Relaxed structures from a DFT study of the etch step XeF2(g) → 2 F (each on 1 Ge) + Xe (near the surface, with no covalent bond to it) (XeF2 breaking its Xe-F bond) on bare Ge(100), with buckled dimers (p(2×2))

They can include metastable forms, forms that only their symmetry keeps from distorting, and reference structures, such as a clean host or a free molecule. Many lattices were held, and may come from another functional. Learned potentials proposed many of the starting structures, and made any amorphous part.

A slab (56 Ge and 16 H atoms), relaxed in r2SCAN+rVV10 with the first 32 atoms held:
72
Lattice="11.3135 0 0 0 11.3135 0 0 0 27.5" pbc="T T F"
H 3.683 0.842 6.007
H 9.322 0.855 6
H 4.815 1.974 6.007
H 10.459 1.992 6
H 0.855 3.665 6
H 6.498 3.683 6.007
H 1.992 4.802 6
H 7.63 4.815 6.007
H 3.665 6.511 6
H 9.34 6.498 6.007
H 4.802 7.649 6
H 10.472 7.63 6.007
H 0.842 9.34 6.007
H 6.511 9.322 6
H 1.974 10.472 6.007
H 7.649 10.459 6
Ge 2.828 0 6.938
Ge 8.485 0 6.938
Ge 0 2.828 6.938
Ge 5.657 2.828 6.938
Ge 2.828 5.657 6.938
Ge 8.485 5.657 6.938
Ge 0 8.485 6.938
Ge 5.657 8.485 6.938
Ge 1.414 1.414 8.352
Ge 7.071 1.414 8.352
Ge 4.243 4.243 8.352
Ge 9.899 4.243 8.352
Ge 1.414 7.071 8.352
Ge 7.071 7.071 8.352
Ge 4.243 9.899 8.352
Ge 9.899 9.899 8.352
Ge 11.305 0.008 9.762
Ge 8.53 2.784 9.765
Ge 2.784 2.873 9.764
Ge 0.008 5.649 9.763
Ge 5.65 5.663 9.764
Ge 2.873 8.441 9.764
Ge 8.439 8.531 9.764
Ge 5.665 11.306 9.764
Ge 4.22 1.438 11.09
Ge 7.092 4.216 11.091
Ge 9.876 7.093 11.087
Ge 1.436 9.877 11.087
Ge 9.922 1.392 11.269
Ge 1.392 4.265 11.269
Ge 4.266 7.049 11.269
Ge 7.049 9.922 11.272
Ge 2.828 -0.001 12.479
Ge 5.656 2.827 12.486
Ge 8.484 5.656 12.478
Ge 11.312 8.486 12.478
Ge 8.487 0 12.734
Ge 0.001 2.828 12.73
Ge 2.831 5.657 12.732
Ge 5.656 8.484 12.733
Ge 1.567 1.447 14.075
Ge 7.107 1.565 14.081
Ge 4.212 4.096 14.083
Ge 9.75 4.212 14.075
Ge 7.223 7.102 14.077
Ge 1.45 7.226 14.073
Ge 9.868 9.748 14.077
Ge 4.093 9.871 14.075
Ge 4.964 0.699 14.866
Ge 6.356 4.961 14.869
Ge 10.623 6.353 14.858
Ge 0.696 10.62 14.862
Ge 3.266 2.39 15.7
Ge 8.052 3.266 15.7
Ge 8.931 8.041 15.689
Ge 2.391 8.926 15.693

A slab (2 F, 56 Ge, 16 H and 1 Xe atoms), relaxed in r2SCAN+rVV10 with the first 32 atoms held:
75
Lattice="11.3135 0 0 0 11.3135 0 0 0 27.5" pbc="T T F"
H 3.683 0.842 6.007
H 9.322 0.855 6
H 4.815 1.974 6.007
H 10.459 1.992 6
H 0.855 3.665 6
H 6.498 3.683 6.007
H 1.992 4.802 6
H 7.63 4.815 6.007
H 3.665 6.511 6
H 9.34 6.498 6.007
H 4.802 7.649 6
H 10.472 7.63 6.007
H 0.842 9.34 6.007
H 6.511 9.322 6
H 1.974 10.472 6.007
H 7.649 10.459 6
Ge 2.828 0 6.938
Ge 8.485 0 6.938
Ge 0 2.828 6.938
Ge 5.657 2.828 6.938
Ge 2.828 5.657 6.938
Ge 8.485 5.657 6.938
Ge 0 8.485 6.938
Ge 5.657 8.485 6.938
Ge 1.414 1.414 8.352
Ge 7.071 1.414 8.352
Ge 4.243 4.243 8.352
Ge 9.899 4.243 8.352
Ge 1.414 7.071 8.352
Ge 7.071 7.071 8.352
Ge 4.243 9.899 8.352
Ge 9.899 9.899 8.352
Ge -0.001 0.002 9.772
Ge 8.531 2.784 9.763
Ge 2.795 2.868 9.763
Ge 0.001 5.644 9.762
Ge 5.637 5.675 9.76
Ge 2.865 8.449 9.769
Ge 8.443 8.521 9.763
Ge 5.67 11.311 9.761
Ge 4.216 1.42 11.102
Ge 7.083 4.227 11.071
Ge 9.891 7.102 11.099
Ge 1.44 9.878 11.119
Ge 1.397 4.261 11.249
Ge 9.919 1.391 11.271
Ge 4.257 7.059 11.271
Ge 7.051 9.92 11.252
Ge 2.812 0.032 12.513
Ge 5.67 2.837 12.472
Ge 8.468 5.647 12.466
Ge 11.284 8.506 12.506
Ge 0.053 2.792 12.713
Ge 2.79 5.679 12.715
Ge 5.639 8.525 12.721
Ge 8.522 11.261 12.719
Ge 7.02 1.413 14.025
Ge 4.156 4.091 14.035
Ge 9.896 4.303 13.995
Ge 7.251 7.187 14.047
Ge 1.543 1.389 14.108
Ge 1.466 7.274 14.078
Ge 4.044 9.84 14.099
Ge 9.934 9.775 14.107
Ge 6.17 5.171 14.836
Ge 4.859 0.678 14.888
Ge 10.644 6.444 14.908
Ge 7.928 3.401 15.142
Ge 0.603 10.718 15.245
Ge 3.223 2.426 15.693
Ge 8.906 8.114 15.717
Ge 2.389 8.91 15.764
F 0.054 11.276 16.847
F 8.209 3.171 16.875
Xe 0.288 4.974 17.782

A slab (2 F, 56 Ge, 18 H and 1 Xe atoms), relaxed in r2SCAN+rVV10 with the first 32 atoms held:
77
Lattice="11.3135 0 0 0 11.3135 0 0 0 27.5" pbc="T T F"
H 3.683 0.842 6.007
H 9.322 0.855 6
H 4.815 1.974 6.007
H 10.459 1.992 6
H 0.855 3.665 6
H 6.498 3.683 6.007
H 1.992 4.802 6
H 7.63 4.815 6.007
H 3.665 6.511 6
H 9.34 6.498 6.007
H 4.802 7.648 6
H 10.472 7.63 6.007
H 0.842 9.34 6.007
H 6.511 9.322 6
H 1.974 10.472 6.007
H 7.648 10.459 6
Ge 2.828 0 6.938
Ge 8.485 0 6.938
Ge 0 2.828 6.938
Ge 5.657 2.828 6.938
Ge 2.828 5.657 6.938
Ge 8.485 5.657 6.938
Ge 0 8.485 6.938
Ge 5.657 8.485 6.938
Ge 1.414 1.414 8.352
Ge 7.071 1.414 8.352
Ge 4.243 4.243 8.352
Ge 9.899 4.243 8.352
Ge 1.414 7.071 8.352
Ge 7.071 7.071 8.352
Ge 4.243 9.899 8.352
Ge 9.899 9.899 8.352
Ge 11.304 0.009 9.768
Ge 8.519 2.794 9.768
Ge 2.801 2.858 9.761
Ge 0.016 5.642 9.758
Ge 5.639 5.671 9.765
Ge 2.863 8.449 9.77
Ge 8.454 8.517 9.76
Ge 5.673 11.298 9.758
Ge 4.239 1.42 11.093
Ge 7.078 4.23 11.097
Ge 9.891 7.079 11.086
Ge 1.428 9.881 11.11
Ge 9.911 1.4 11.27
Ge 1.404 4.253 11.251
Ge 4.251 7.058 11.276
Ge 7.057 9.91 11.255
Ge 2.806 0.039 12.48
Ge 5.621 2.853 12.48
Ge 8.45 5.7 12.462
Ge 11.276 8.501 12.481
Ge 0.029 2.816 12.717
Ge 2.84 5.622 12.728
Ge 5.691 8.467 12.726
Ge 8.5 11.28 12.721
Ge 7.026 1.475 14.031
Ge 9.83 4.311 13.986
Ge 1.376 7.149 14.021
Ge 4.164 9.931 14.022
Ge 1.567 1.432 14.09
Ge 4.246 4.099 14.091
Ge 7.225 7.074 14.09
Ge 9.879 9.734 14.091
Ge 4.876 0.766 14.922
Ge 10.556 6.424 14.963
Ge 7.875 3.463 15.207
Ge 6.097 5.222 15.244
Ge 0.487 10.821 15.183
Ge 2.263 9.047 15.286
Ge 3.202 2.466 15.721
Ge 8.838 8.122 15.741
H 5.813 5.507 16.731
H 2.654 8.656 16.728
F 8.36 3.041 16.86
F 0.114 11.207 16.874
Xe 0.235 4.906 17.81

A slab (2 F, 56 Ge, 16 H and 1 Xe atoms), relaxed in r2SCAN+rVV10 with the first 32 atoms held:
75
Lattice="11.3135 0 0 0 11.3135 0 0 0 27.5" pbc="T T F"
H 3.683 0.842 6.007
H 9.322 0.855 6
H 4.815 1.974 6.007
H 10.459 1.992 6
H 0.855 3.665 6
H 6.498 3.683 6.007
H 1.992 4.802 6
H 7.63 4.815 6.007
H 3.665 6.511 6
H 9.34 6.498 6.007
H 4.802 7.648 6
H 10.472 7.63 6.007
H 0.842 9.34 6.007
H 6.511 9.322 6
H 1.974 10.472 6.007
H 7.648 10.459 6
Ge 2.828 0 6.938
Ge 8.485 0 6.938
Ge 0 2.828 6.938
Ge 5.657 2.828 6.938
Ge 2.828 5.657 6.938
Ge 8.485 5.657 6.938
Ge 0 8.485 6.938
Ge 5.657 8.485 6.938
Ge 1.414 1.414 8.352
Ge 7.071 1.414 8.352
Ge 4.243 4.243 8.352
Ge 9.899 4.243 8.352
Ge 1.414 7.071 8.352
Ge 7.071 7.071 8.352
Ge 4.243 9.899 8.352
Ge 9.899 9.899 8.352
Ge 11.299 0.014 9.766
Ge 8.518 2.796 9.768
Ge 2.802 2.857 9.763
Ge 0.013 5.646 9.757
Ge 5.637 5.674 9.765
Ge 2.863 8.45 9.77
Ge 8.454 8.518 9.761
Ge 5.67 11.301 9.759
Ge 4.238 1.42 11.104
Ge 7.075 4.233 11.097
Ge 9.892 7.082 11.094
Ge 1.426 9.886 11.106
Ge 1.404 4.259 11.243
Ge 9.909 1.403 11.271
Ge 4.252 7.061 11.276
Ge 7.054 9.912 11.251
Ge 2.787 0.043 12.49
Ge 5.633 2.855 12.492
Ge 8.448 5.692 12.469
Ge 11.271 8.524 12.489
Ge 0.028 2.827 12.707
Ge 2.836 5.629 12.724
Ge 5.684 8.477 12.726
Ge 8.49 11.284 12.717
Ge 7.032 1.472 14.044
Ge 9.835 4.306 13.991
Ge 1.388 7.16 14.027
Ge 4.153 9.92 14.036
Ge 1.556 1.453 14.087
Ge 4.233 4.105 14.093
Ge 7.214 7.085 14.09
Ge 9.858 9.744 14.091
Ge 4.873 0.765 14.908
Ge 10.557 6.432 14.935
Ge 7.869 3.473 15.202
Ge 0.452 10.857 15.169
Ge 6.083 5.236 15.262
Ge 2.244 9.064 15.318
Ge 3.197 2.464 15.718
Ge 8.838 8.121 15.737
F 8.363 3.05 16.852
F 0.066 11.265 16.851
Xe 0.233 4.894 17.773
